Relaxed structures: Pm-3m ZrRu(111) on R-3m Bi(0001)

1 cell of ZrRu(111) on 1 of Bi(0001), with [01-1] along [1-210]; the film is strained by −1.7% and −1.7% in the plane and +2.2% along its normal. The learned potential PET-MAD placed the film on the substrate, for up to three pairs of terminations. DFT then relaxed up to 6 Å on each side of the interface, with the rest of the substrate held and the rest of the film rigid, and the same atoms of each slab alone.

The strained slab of Pm-3m ZrRu(111) alone (7 Ru and 7 Zr atoms), relaxed in r2SCAN+rVV10:
14
Lattice="4.5237 0 0 -2.2618 3.9176 0 0 0 25.6" pbc="T T F"
Ru 0.011 0.009 6.793
Zr 0 2.627 7.409
Ru 2.267 1.319 8.417
Zr 0.002 0.015 9.314
Ru -0.002 2.629 10.29
Zr 2.262 1.322 11.23
Ru -0.003 0.018 12.197
Zr -0.003 2.63 13.157
Ru 2.26 1.323 14.123
Zr -0.002 0.018 15.091
Ru -0.001 2.628 16.058
Zr 2.261 1.323 17.054
Ru 0 0.016 17.829
Zr -0.001 2.63 18.799

The interface (6 Bi, 7 Ru and 7 Zr atoms), relaxed in r2SCAN+rVV10:
20
Lattice="4.5237 0 0 -2.2618 3.9176 0 0 0 38.4" pbc="T T F"
Bi -0.006 2.616 7.418
Bi 4.516 0.007 9.019
Bi 2.259 1.305 11.566
Bi -0.045 2.634 13.222
Bi -2.22 3.887 15.411
Bi 2.238 1.311 17.143
Zr 4.47 0.02 18.953
Ru 2.206 1.327 19.931
Zr -0.05 2.63 20.838
Ru 4.473 0.019 21.752
Zr 2.209 1.326 22.753
Ru -0.055 2.632 23.689
Zr 4.465 0.023 24.639
Ru 2.204 1.329 25.599
Zr -0.057 2.634 26.573
Ru 4.465 0.021 27.524
Zr 2.205 1.327 28.489
Ru -0.058 2.632 29.361
Zr 4.467 0.016 30.436
Ru 2.203 1.321 30.995

The strained slab of Pm-3m ZrRu(111) alone (7 Ru and 7 Zr atoms), relaxed in r2SCAN+rVV10:
14
Lattice="4.5237 0 0 -2.2618 3.9176 0 0 0 25.6" pbc="T T F"
Zr 4.494 0.009 6.817
Ru 2.234 1.313 7.783
Zr -0.028 2.619 8.578
Ru 4.495 0.008 9.56
Zr 2.236 1.312 10.528
Ru -0.026 2.617 11.51
Zr 4.495 0.007 12.44
Ru 2.233 1.313 13.4
Zr -0.028 2.619 14.374
Ru 4.495 0.005 15.325
Zr 2.235 1.311 16.29
Ru -0.029 2.617 17.162
Zr 4.497 0 18.237
Ru 2.232 1.306 18.796
